Relaxed crystal structures

CdCN2 (I-42d), relaxed in r2SCAN+rVV10:
{"group": "I-42d", "cell": {"a": 9.416, "c": 5.791}, "sites": [["Cd", "8d", 0.0397, 0.25, 0.125], ["C", "8d", 0.5657, 0.25, 0.125], ["N", "16e", 0.067, 0.6851, 0.4417]]}
